Relaxed structures: P63/mmc MgMoN2(10-12) on Fd-3m Ge(110)

2 cells of MgMoN2(10-12) on 3 of Ge(110), with [1-210] along [001]; the film is strained by +3.0% and −2.7% in the plane and +0.1% along its normal. The learned potential PET-MAD placed the film on the substrate, for up to three pairs of terminations. DFT then relaxed up to 6 Å on each side of the interface, with the rest of the substrate held and the rest of the film rigid, and the same atoms of each slab alone.

The interface (66 Ge, 6 H, 40 Mg, 40 Mo and 80 N atoms), relaxed in r2SCAN+rVV10:
232
Lattice="0 5.658 0 -12.0024 0 0 0 0 60.48" pbc="T T F"
H -11.991 1.942 7.496
H -7.991 1.942 7.496
H -3.99 1.942 7.496
H -10.001 5.136 7.492
H -6 5.136 7.492
H -1.999 5.136 7.492
Ge -11.999 2.852 8.738
Ge -7.998 2.852 8.738
Ge -3.997 2.852 8.738
Ge -9.998 4.229 8.738
Ge -5.997 4.229 8.738
Ge -1.997 4.229 8.738
Ge -9.998 0.001 10.709
Ge -5.998 0.001 10.709
Ge -1.997 0.001 10.709
Ge -11.998 1.418 10.709
Ge -7.998 1.418 10.709
Ge -3.997 1.418 10.709
Ge -12.001 2.829 12.712
Ge -8 2.829 12.712
Ge -3.999 2.829 12.712
Ge -9.999 4.246 12.711
Ge -5.999 4.246 12.711
Ge -1.998 4.246 12.711
Ge -10.002 0 14.712
Ge -6.001 0 14.712
Ge -2 0 14.712
Ge -8.002 1.415 14.712
Ge -4.001 1.415 14.712
Ge 0 1.415 14.712
Ge -8.002 2.829 16.712
Ge -4.001 2.829 16.712
Ge 0 2.829 16.712
Ge -10.002 4.244 16.712
Ge -6.001 4.244 16.712
Ge -2 4.244 16.712
Ge -10.002 0 18.713
Ge -6.001 0 18.713
Ge -2 0 18.713
Ge -8.002 1.415 18.713
Ge -4.001 1.415 18.713
Ge 0 1.415 18.713
Ge -8.002 2.829 20.713
Ge -4.001 2.829 20.713
Ge 0 2.829 20.713
Ge -10.002 4.244 20.713
Ge -6.001 4.244 20.713
Ge -2 4.244 20.713
Ge -10.002 0 22.714
Ge -6.001 0 22.714
Ge -2 0 22.714
Ge -8.002 1.415 22.714
Ge -4.001 1.415 22.714
Ge 0 1.415 22.714
Ge -8.02 2.807 24.708
Ge -3.972 2.84 24.693
Ge -6.018 4.189 24.671
Ge -1.938 4.247 24.719
Ge -10.007 4.26 24.727
Ge -11.976 2.817 24.759
Ge -3.996 1.226 26.516
Ge -1.896 0.039 26.707
Ge -10.035 0.064 26.748
Ge -7.964 1.386 26.697
Ge -6 5.542 26.676
Ge -11.968 1.581 26.907
Ge -3.981 2.658 28.4
Ge -10.014 4.035 28.512
Ge -7.951 2.719 28.745
Ge -5.921 4.207 28.728
Ge -2.186 4.251 28.66
Ge -0.063 2.895 29.289
N -3.424 1.861 30.03
N -2.964 4.805 30.236
Mo -4.916 2.115 31.149
Mo -4.888 4.86 31.113
N -6.383 0.629 31.248
Mg -2.038 0.648 31.194
Mg -8.07 2.035 31.283
Mg -8.049 4.878 31.306
Mg -2.082 3.45 31.413
N -6.431 3.483 31.355
N -9.708 0.643 31.587
N -9.694 3.479 31.599
Mo -11.176 2.025 31.849
Mo -11.139 4.874 31.892
N -4.095 0.66 32.397
N -4.093 3.478 32.436
N -1.172 2.038 32.663
N -1.128 4.888 32.685
Mo -6.027 0.653 33.346
Mo -6.037 3.482 33.38
N -7.576 2.058 33.517
N -7.579 4.898 33.519
Mg -9.165 0.649 33.681
Mg -3.188 2.047 33.689
Mg -9.163 3.466 33.675
Mg -3.182 4.907 33.679
N -10.838 2.054 33.887
N -10.832 4.882 33.878
Mo -0.404 0.644 34.045
Mo -0.4 3.465 34.048
N -5.234 2.06 34.674
N -5.228 4.902 34.673
N -2.329 0.644 35.016
N -2.331 3.475 35.012
Mo -7.165 2.06 35.6
Mo -7.164 4.894 35.6
N -8.719 0.645 35.783
N -8.717 3.475 35.781
Mg -4.353 0.643 35.964
Mg -10.354 2.057 35.965
Mg -4.353 3.472 35.964
Mg -10.354 4.886 35.965
N -11.988 0.649 36.153
N -11.988 3.478 36.153
Mo -1.538 2.061 36.342
Mo -1.538 4.889 36.342
N -6.36 0.649 36.906
N -6.36 3.478 36.906
N -3.469 2.055 37.296
N -3.469 4.884 37.296
Mo -8.29 0.644 37.861
Mo -8.29 3.473 37.861
N -9.843 2.056 38.051
N -9.843 4.885 38.051
Mg -11.475 0.642 38.238
Mg -5.474 2.057 38.237
Mg -11.475 3.471 38.238
Mg -5.474 4.886 38.237
N -1.106 2.063 38.426
N -1.106 4.893 38.426
Mo -2.658 0.646 38.615
Mo -2.658 3.475 38.615
N -7.481 2.063 39.179
N -7.481 4.893 39.179
N -4.59 0.64 39.569
N -4.59 3.469 39.569
Mo -9.411 2.059 40.134
Mo -9.411 4.888 40.134
N -10.964 0.642 40.324
N -10.964 3.471 40.324
Mg -6.595 0.643 40.51
Mg -0.593 2.057 40.511
Mg -6.595 3.472 40.51
Mg -0.593 4.886 40.511
N -2.227 0.649 40.699
N -2.227 3.478 40.699
Mo -3.779 2.061 40.888
Mo -3.779 4.889 40.888
N -8.602 0.649 41.452
N -8.602 3.478 41.452
N -5.711 2.055 41.842
N -5.711 4.884 41.842
Mo -10.532 0.644 42.407
Mo -10.532 3.473 42.407
N -0.082 2.056 42.597
N -0.082 4.885 42.597
Mg -1.714 0.642 42.784
Mg -7.715 2.057 42.783
Mg -1.714 3.471 42.784
Mg -7.715 4.886 42.783
N -3.348 2.063 42.972
N -3.348 4.893 42.972
Mo -4.9 0.646 43.161
Mo -4.9 3.475 43.161
N -9.722 2.063 43.725
N -9.722 4.893 43.725
N -6.831 0.64 44.115
N -6.831 3.469 44.115
Mo -11.652 2.059 44.68
Mo -11.652 4.888 44.68
N -1.203 0.642 44.87
N -1.203 3.471 44.87
Mg -8.836 0.643 45.056
Mg -2.835 2.057 45.057
Mg -8.836 3.472 45.056
Mg -2.835 4.886 45.057
N -4.468 0.649 45.245
N -4.468 3.478 45.245
Mo -6.021 2.061 45.434
Mo -6.021 4.889 45.434
N -10.843 0.649 45.998
N -10.843 3.478 45.998
N -7.952 2.055 46.388
N -7.952 4.884 46.388
Mo -0.771 0.644 46.953
Mo -0.771 3.473 46.953
N -2.324 2.056 47.143
N -2.324 4.885 47.143
Mg -3.955 0.642 47.33
Mg -9.957 2.057 47.329
Mg -3.955 3.471 47.33
Mg -9.957 4.886 47.329
N -5.589 2.063 47.518
N -5.589 4.893 47.518
Mo -7.143 0.644 47.693
Mo -7.143 3.473 47.693
N -11.976 2.06 48.265
N -11.976 4.889 48.265
N -9.058 0.643 48.596
N -9.058 3.472 48.596
Mo -1.889 2.056 49.253
Mo -1.889 4.885 49.253
N -3.473 0.645 49.401
N -3.473 3.474 49.401
Mg -11.15 0.646 49.579
Mg -5.163 2.061 49.596
Mg -11.15 3.475 49.579
Mg -5.163 4.89 49.596
N -6.723 0.646 49.77
N -6.723 3.475 49.77
Mo -8.253 2.059 49.889
Mo -8.253 4.888 49.889
N -1.165 0.643 50.661
N -1.165 3.472 50.661
N -10.203 2.059 50.757
N -10.203 4.888 50.757
Mo -3.227 0.643 51.332
Mo -3.227 3.472 51.332
N -4.664 2.061 51.743
N -4.664 4.89 51.743
Mg -6.336 0.648 51.944
Mg -6.336 3.477 51.944
Mo -9.513 0.646 52.101
N -7.954 2.06 52.127
Mg -0.175 2.062 52.052
Mo -9.513 3.475 52.101
N -7.954 4.889 52.127
Mg -0.175 4.891 52.052
N -10.982 0.648 53.084
N -10.982 3.477 53.084

The strained slab of P63/mmc MgMoN2(10-12) alone (40 Mg, 40 Mo and 80 N atoms), relaxed in r2SCAN+rVV10:
160
Lattice="0 5.658 0 -12.0024 0 0 0 0 36" pbc="T T F"
N -3.256 2.037 6.558
N -3.256 4.866 6.558
N -6.29 0.622 7.519
Mg -2.004 0.622 7.54
Mo -4.734 2.037 7.535
N -6.29 3.451 7.519
Mg -2.005 3.451 7.54
Mo -4.734 4.866 7.535
Mg -7.914 2.037 7.681
Mg -7.914 4.865 7.681
N -9.607 0.622 7.889
N -9.607 3.451 7.889
Mo -11.055 2.037 8.26
Mo -11.055 4.866 8.26
N -4.052 0.622 8.863
N -4.052 3.451 8.863
N -1.109 2.037 8.994
N -1.109 4.866 8.994
Mo -6.008 0.622 9.723
Mo -6.008 3.451 9.723
N -7.545 2.037 9.86
N -7.545 4.865 9.86
Mg -9.106 0.622 10.029
Mg -3.096 2.036 10.037
Mg -9.106 3.451 10.029
Mg -3.096 4.865 10.037
N -10.784 2.037 10.226
N -10.784 4.866 10.226
Mo -0.362 0.623 10.386
Mo -0.362 3.451 10.386
N -5.213 2.036 11.036
N -5.213 4.865 11.036
N -2.284 0.622 11.367
N -2.284 3.451 11.367
Mo -7.129 2.037 11.949
Mo -7.129 4.866 11.949
N -8.681 0.622 12.133
N -8.681 3.451 12.133
Mg -4.311 0.619 12.313
Mg -10.312 2.033 12.314
Mg -4.311 3.448 12.313
Mg -10.312 4.862 12.314
N -11.945 0.625 12.502
N -11.945 3.454 12.502
Mo -1.495 2.037 12.691
Mo -1.495 4.866 12.691
N -6.318 0.625 13.255
N -6.318 3.454 13.255
N -3.426 2.031 13.645
N -3.426 4.86 13.645
Mo -8.248 0.621 14.209
Mo -8.248 3.45 14.209
N -9.801 2.032 14.4
N -9.801 4.861 14.4
Mg -11.432 0.619 14.587
Mg -5.431 2.034 14.586
Mg -11.432 3.448 14.587
Mg -5.431 4.862 14.586
N -1.064 2.04 14.775
N -1.064 4.869 14.775
Mo -2.616 0.622 14.964
Mo -2.616 3.451 14.964
N -7.438 2.04 15.528
N -7.438 4.869 15.528
N -4.547 0.617 15.918
N -4.547 3.446 15.918
Mo -9.368 2.035 16.482
Mo -9.368 4.864 16.482
N -10.922 0.618 16.673
N -10.922 3.447 16.673
Mg -6.552 0.619 16.859
Mg -0.551 2.033 16.86
Mg -6.552 3.448 16.859
Mg -0.551 4.862 16.86
N -2.184 0.625 17.048
N -2.184 3.454 17.048
Mo -3.737 2.037 17.237
Mo -3.737 4.866 17.237
N -8.559 0.625 17.801
N -8.559 3.454 17.801
N -5.668 2.031 18.191
N -5.668 4.86 18.191
Mo -10.489 0.621 18.755
Mo -10.489 3.45 18.755
N -0.04 2.032 18.946
N -0.04 4.861 18.946
Mg -1.671 0.619 19.133
Mg -7.673 2.034 19.132
Mg -1.671 3.448 19.133
Mg -7.673 4.862 19.132
N -3.305 2.04 19.321
N -3.305 4.869 19.321
Mo -4.857 0.622 19.51
Mo -4.857 3.451 19.51
N -9.68 2.04 20.074
N -9.68 4.869 20.074
N -6.789 0.617 20.464
N -6.789 3.446 20.464
Mo -11.61 2.035 21.028
Mo -11.61 4.864 21.028
N -1.161 0.618 21.219
N -1.161 3.447 21.219
Mg -8.794 0.619 21.405
Mg -2.792 2.033 21.406
Mg -8.794 3.448 21.405
Mg -2.792 4.862 21.406
N -4.426 0.625 21.594
N -4.426 3.454 21.594
Mo -5.978 2.037 21.783
Mo -5.978 4.866 21.783
N -10.801 0.625 22.347
N -10.801 3.454 22.347
N -7.91 2.031 22.737
N -7.91 4.86 22.737
Mo -0.728 0.621 23.301
Mo -0.728 3.45 23.301
N -2.281 2.032 23.492
N -2.281 4.861 23.492
Mg -3.913 0.619 23.679
Mg -9.914 2.034 23.678
Mg -3.913 3.448 23.679
Mg -9.914 4.862 23.678
N -5.547 2.04 23.867
N -5.547 4.869 23.867
Mo -7.1 0.62 24.042
Mo -7.1 3.449 24.042
N -11.934 2.036 24.614
N -11.934 4.865 24.614
N -9.016 0.619 24.944
N -9.016 3.448 24.944
Mo -1.846 2.032 25.602
Mo -1.846 4.861 25.602
N -3.43 0.621 25.749
N -3.43 3.45 25.749
Mg -11.108 0.622 25.928
Mg -5.12 2.038 25.945
Mg -11.108 3.451 25.928
Mg -5.12 4.867 25.945
N -6.681 0.622 26.119
N -6.681 3.451 26.119
Mo -8.211 2.035 26.238
Mo -8.211 4.864 26.238
N -1.123 0.62 27.01
N -1.123 3.449 27.01
N -10.161 2.035 27.105
N -10.161 4.864 27.105
Mo -3.184 0.619 27.68
Mo -3.184 3.448 27.68
N -4.621 2.037 28.091
N -4.621 4.866 28.091
Mg -6.294 0.624 28.292
Mg -6.294 3.453 28.292
Mo -9.47 0.622 28.45
Mg -0.133 2.039 28.4
Mo -9.47 3.451 28.45
Mg -0.133 4.868 28.4
N -7.912 2.036 28.475
N -7.912 4.865 28.475
N -10.939 0.624 29.432
N -10.939 3.453 29.432
